Relaxed surfaces of N4Ta6Nb3Hg3 (P-31m)

Miller indices refer to the conventional cell with roughly a = 5.3 Å, c = 19.4 Å. A slab's termination, or an adsorbate's site, needn't be the most stable one. Unless it was free, the lattice is the bulk crystal's, which may come from another functional.

A (0001) slab (6 Hg, 8 N, 6 Nb and 12 Ta atoms), relaxed in PBEsol:
32
Lattice="5.2902 0 0 -2.6451 4.5815 0 0 0 31.8733" pbc="T T F"
Hg 1.766 0 7.436
Hg -0.883 1.529 7.436
Hg 1.762 3.052 7.436
Nb 3.542 0 9.847
Nb 0.874 1.514 9.847
Nb -1.771 3.068 9.847
N 2.645 1.527 11.065
N 0 3.054 11.065
Ta 1.763 0 12.276
Ta -0.881 1.527 12.276
Ta 1.764 3.055 12.276
N 0 0 13.486
Ta 3.527 0 14.698
Ta 0.882 1.527 14.698
Ta -1.763 3.054 14.698
N 2.645 1.527 15.937
N 0 3.054 15.937
Ta 1.763 0 17.175
Ta -0.882 1.527 17.175
Ta 1.763 3.054 17.175
N 0 0 18.387
Ta 3.528 0 19.598
Ta 0.881 1.527 19.598
Ta -1.764 3.055 19.598
N 2.645 1.527 20.808
N 0 3.054 20.808
Nb 1.748 0 22.026
Nb -0.874 1.514 22.026
Nb 1.771 3.068 22.026
Hg 3.524 0 24.438
Hg 0.883 1.529 24.438
Hg -1.762 3.052 24.438
